Relaxed structures: Fd-3m C(111) on F-43m CdTe(110)

11 cells of C(111) on 2 of CdTe(110), with [2-31] along [001]; the film is strained by +3.2% and −3.2% in the plane and +0.1% along its normal. The learned potential PET-MAD placed the film on the substrate, for up to three pairs of terminations. DFT then relaxed up to 6 Å on each side of the interface, with the rest of the substrate held and the rest of the film rigid, and the same atoms of each slab alone.

The interface (C154Cd20H11Te20), relaxed in r2SCAN+rVV10:
205
Lattice="0 6.5269 0 -9.2304 0 0 0 0 50.4" pbc="T T F"
Te -4.618 5.041 6.723
Te -0.002 5.041 6.723
Cd -6.927 3.733 7.529
Cd -2.311 3.733 7.529
Cd -4.616 6.459 9.143
Cd -0.001 6.459 9.143
Te -6.926 1.579 9.271
Te -2.31 1.579 9.271
Cd -6.923 3.264 11.533
Cd -2.308 3.264 11.533
Te -4.615 4.895 11.533
Te 0 4.895 11.533
Cd -4.615 0 13.841
Cd 0 0 13.841
Te -6.923 1.632 13.841
Te -2.308 1.632 13.841
Cd -6.923 3.264 16.148
Cd -2.308 3.264 16.148
Te -4.615 4.895 16.148
Te 0 4.895 16.148
Cd -4.615 0 18.456
Cd 0 0 18.456
Te -6.923 1.632 18.456
Te -2.308 1.632 18.456
Cd -6.923 3.264 20.764
Cd -2.308 3.264 20.764
Te -4.615 4.895 20.764
Te 0 4.895 20.764
Cd -4.615 0 23.071
Cd 0 0 23.071
Te -6.923 1.632 23.071
Te -2.308 1.632 23.071
Cd -2.363 3.657 24.914
Te -9.193 4.894 25.344
Te -4.732 4.932 25.379
Cd -6.944 3.113 25.631
Cd -0.47 0.071 27.488
Te -6.931 0.942 27.489
Te -2.325 2.394 27.629
Cd -4.102 6.373 27.738
C -0.394 0.185 29.708
C -7.081 0.813 29.721
C -5.402 5.547 29.716
C -2.917 6.129 29.732
C -4.575 1.369 29.798
C -2.077 1.994 29.762
C -8.769 2.566 29.791
C -6.259 3.164 29.823
C -3.742 3.757 29.842
C -1.237 4.348 29.841
C -7.94 4.957 29.783
C -9.055 3.965 30.031
C -6.537 4.566 29.997
C -4.86 2.774 30.08
C -5.691 0.401 30.199
C -3.188 0.988 30.227
C -0.657 1.59 30.165
C -7.375 2.2 30.198
C -2.348 3.382 30.247
C -4.027 5.148 30.214
C -1.514 5.745 30.176
C -8.219 6.34 30.174
C -5.707 0.418 31.774
C -3.179 1.011 31.786
C -0.67 1.602 31.77
C -7.381 2.194 31.784
C -4.857 2.789 31.79
C -2.348 3.389 31.811
C -9.072 3.975 31.8
C -6.548 4.575 31.793
C -4.023 5.167 31.789
C -1.514 5.764 31.781
C -8.219 6.362 31.766
C -4.308 0.029 32.289
C -1.788 0.624 32.288
C -8.502 1.216 32.284
C -5.985 1.808 32.283
C -3.464 2.401 32.293
C -0.95 2.993 32.285
C -7.665 3.589 32.262
C -5.145 4.183 32.265
C -2.629 4.781 32.298
C -0.113 5.37 32.268
C -6.828 5.967 32.269
C -4.306 0.039 33.83
C -1.788 0.632 33.83
C -8.501 1.226 33.83
C -5.984 1.819 33.83
C -3.466 2.412 33.83
C -0.949 3.006 33.83
C -7.662 3.599 33.83
C -5.145 4.192 33.83
C -2.627 4.786 33.83
C -0.11 5.379 33.83
C -6.823 5.973 33.83
C -0.392 0.239 34.346
C -7.105 0.832 34.346
C -4.587 1.425 34.346
C -2.07 2.019 34.346
C -8.783 2.612 34.346
C -6.266 3.205 34.346
C -3.748 3.799 34.346
C -1.231 4.392 34.346
C -7.944 4.986 34.346
C -5.427 5.579 34.346
C -2.909 6.172 34.346
C -0.39 0.237 35.887
C -7.103 0.83 35.887
C -4.585 1.423 35.887
C -2.068 2.017 35.887
C -8.781 2.61 35.887
C -6.264 3.204 35.887
C -3.746 3.797 35.887
C -1.229 4.39 35.887
C -7.942 4.984 35.887
C -5.425 5.577 35.887
C -2.907 6.17 35.887
C -5.706 0.436 36.403
C -3.189 1.03 36.403
C -0.672 1.623 36.403
C -7.385 2.217 36.403
C -4.867 2.81 36.403
C -2.35 3.403 36.403
C -9.063 3.997 36.403
C -6.545 4.59 36.403
C -4.028 5.183 36.403
C -1.511 5.777 36.403
C -8.224 6.37 36.403
C -5.704 0.434 37.944
C -3.187 1.028 37.944
C -0.669 1.621 37.944
C -7.382 2.215 37.944
C -4.865 2.808 37.944
C -2.348 3.401 37.944
C -9.061 3.995 37.944
C -6.543 4.588 37.944
C -4.026 5.181 37.944
C -1.509 5.775 37.944
C -8.222 6.368 37.944
C -4.308 0.041 38.46
C -1.79 0.634 38.46
C -8.503 1.228 38.46
C -5.986 1.821 38.46
C -3.469 2.414 38.46
C -0.951 3.008 38.46
C -7.664 3.601 38.46
C -5.147 4.194 38.46
C -2.629 4.788 38.46
C -0.112 5.381 38.46
C -6.825 5.974 38.46
C -4.305 0.05 39.996
C -1.787 0.643 39.996
C -8.5 1.236 39.996
C -5.983 1.829 39.996
C -3.466 2.423 39.996
C -0.948 3.016 39.996
C -7.661 3.61 39.996
C -5.144 4.203 39.996
C -2.627 4.796 39.996
C -0.109 5.39 39.996
C -6.822 5.983 39.996
C -0.39 0.253 40.509
C -7.103 0.846 40.509
C -4.586 1.44 40.509
C -2.069 2.033 40.509
C -8.782 2.626 40.509
C -6.264 3.22 40.509
C -3.747 3.813 40.509
C -1.23 4.407 40.509
C -7.942 5 40.509
C -5.425 5.593 40.509
C -2.908 6.186 40.509
C -0.388 0.261 42.051
C -7.101 0.854 42.051
C -4.583 1.447 42.051
C -2.066 2.041 42.051
C -8.779 2.634 42.051
C -6.262 3.227 42.051
C -3.744 3.821 42.051
C -1.227 4.414 42.051
C -7.94 5.007 42.051
C -5.423 5.601 42.051
C -2.905 6.194 42.051
C -5.702 0.466 42.536
C -3.185 1.06 42.536
C -0.667 1.653 42.536
C -7.38 2.247 42.536
C -4.863 2.84 42.536
C -2.345 3.433 42.536
C -9.059 4.027 42.536
C -6.541 4.62 42.536
C -4.024 5.213 42.536
C -1.506 5.807 42.536
C -8.219 6.4 42.536
H -5.7 0.473 43.636
H -3.182 1.066 43.636
H -0.665 1.66 43.636
H -7.378 2.253 43.636
H -4.861 2.846 43.636
H -2.343 3.44 43.636
H -9.056 4.033 43.636
H -6.539 4.627 43.636
H -4.021 5.22 43.636
H -1.504 5.813 43.636
H -8.217 6.407 43.636

The strained slab of Fd-3m C(111) alone (C154H11), relaxed in r2SCAN+rVV10:
165
Lattice="0 6.5269 0 -9.2304 0 0 0 0 28" pbc="T T F"
C -0.449 0.198 7.174
C -7.161 0.792 7.177
C -4.646 1.386 7.17
C -2.127 1.978 7.175
C -8.839 2.57 7.176
C -6.325 3.165 7.171
C -3.804 3.757 7.176
C -1.289 4.353 7.171
C -8.002 4.944 7.17
C -5.482 5.537 7.179
C -2.967 6.132 7.173
C -5.76 0.408 7.444
C -3.244 1.004 7.442
C -7.438 2.189 7.448
C -4.923 2.784 7.441
C -2.403 3.376 7.448
C -9.119 3.968 7.439
C -6.601 4.564 7.449
C -1.566 5.75 7.442
C -8.278 6.342 7.446
C -0.726 1.596 7.454
C -4.081 5.154 7.452
C -5.73 0.462 9.137
C -3.213 1.058 9.135
C -0.693 1.651 9.136
C -7.408 2.243 9.138
C -4.891 2.836 9.133
C -2.372 3.43 9.139
C -9.088 4.024 9.133
C -6.568 4.614 9.135
C -4.052 5.209 9.136
C -1.536 5.806 9.135
C -8.247 6.393 9.136
C -4.332 0.073 9.618
C -1.814 0.671 9.617
C -8.526 1.257 9.62
C -6.009 1.853 9.618
C -3.493 2.449 9.618
C -0.974 3.04 9.621
C -7.69 3.635 9.617
C -5.169 4.226 9.619
C -2.654 4.821 9.619
C -0.138 5.414 9.618
C -6.848 6.005 9.619
C -4.326 0.08 11.174
C -1.808 0.673 11.174
C -8.522 1.266 11.174
C -6.004 1.86 11.174
C -3.487 2.453 11.174
C -0.969 3.047 11.174
C -7.683 3.64 11.174
C -5.165 4.233 11.174
C -2.648 4.827 11.174
C -0.13 5.42 11.174
C -6.843 6.013 11.174
C -0.412 0.28 11.69
C -7.125 0.873 11.69
C -4.608 1.466 11.69
C -2.09 2.06 11.69
C -8.803 2.653 11.69
C -6.286 3.246 11.69
C -3.769 3.84 11.69
C -1.251 4.433 11.69
C -7.964 5.027 11.69
C -5.447 5.62 11.69
C -2.929 6.213 11.69
C -0.41 0.278 13.231
C -7.123 0.871 13.231
C -4.606 1.464 13.231
C -2.088 2.058 13.231
C -8.801 2.651 13.231
C -6.284 3.244 13.231
C -3.767 3.838 13.231
C -1.249 4.431 13.231
C -7.962 5.024 13.231
C -5.445 5.618 13.231
C -2.927 6.211 13.231
C -5.727 0.477 13.747
C -3.209 1.071 13.747
C -0.692 1.664 13.747
C -7.405 2.257 13.747
C -4.887 2.851 13.747
C -2.37 3.444 13.747
C -9.083 4.038 13.747
C -6.566 4.631 13.747
C -4.048 5.224 13.747
C -1.531 5.818 13.747
C -8.244 6.411 13.747
C -5.724 0.475 15.288
C -3.207 1.069 15.288
C -0.69 1.662 15.288
C -7.403 2.255 15.288
C -4.885 2.849 15.288
C -2.368 3.442 15.288
C -9.081 4.035 15.288
C -6.564 4.629 15.288
C -4.046 5.222 15.288
C -1.529 5.816 15.288
C -8.242 6.409 15.288
C -4.328 0.082 15.804
C -1.811 0.675 15.804
C -8.524 1.269 15.804
C -6.006 1.862 15.804
C -3.489 2.455 15.804
C -0.972 3.049 15.804
C -7.684 3.642 15.804
C -5.167 4.235 15.804
C -2.65 4.829 15.804
C -0.132 5.422 15.804
C -6.845 6.015 15.804
C -4.325 0.09 17.34
C -1.808 0.684 17.34
C -8.521 1.277 17.34
C -6.003 1.87 17.34
C -3.486 2.464 17.34
C -0.969 3.057 17.34
C -7.682 3.651 17.34
C -5.164 4.244 17.34
C -2.647 4.837 17.34
C -0.129 5.431 17.34
C -6.842 6.024 17.34
C -0.411 0.294 17.853
C -7.124 0.887 17.853
C -4.606 1.481 17.853
C -2.089 2.074 17.853
C -8.802 2.667 17.853
C -6.285 3.261 17.853
C -3.767 3.854 17.853
C -1.25 4.447 17.853
C -7.963 5.041 17.853
C -5.445 5.634 17.853
C -2.928 6.227 17.853
C -0.408 0.301 19.395
C -7.121 0.895 19.395
C -4.604 1.488 19.395
C -2.086 2.081 19.395
C -8.799 2.675 19.395
C -6.282 3.268 19.395
C -3.764 3.861 19.395
C -1.247 4.455 19.395
C -7.96 5.048 19.395
C -5.443 5.642 19.395
C -2.925 6.235 19.395
C -5.722 0.507 19.88
C -3.205 1.101 19.88
C -0.688 1.694 19.88
C -7.401 2.287 19.88
C -4.883 2.881 19.88
C -2.366 3.474 19.88
C -9.079 4.067 19.88
C -6.561 4.661 19.88
C -4.044 5.254 19.88
C -1.527 5.848 19.88
C -8.24 6.441 19.88
H -5.72 0.514 20.98
H -3.203 1.107 20.98
H -0.685 1.701 20.98
H -7.398 2.294 20.98
H -4.881 2.887 20.98
H -2.364 3.481 20.98
H -9.077 4.074 20.98
H -6.559 4.667 20.98
H -4.042 5.261 20.98
H -1.524 5.854 20.98
H -8.237 6.447 20.98
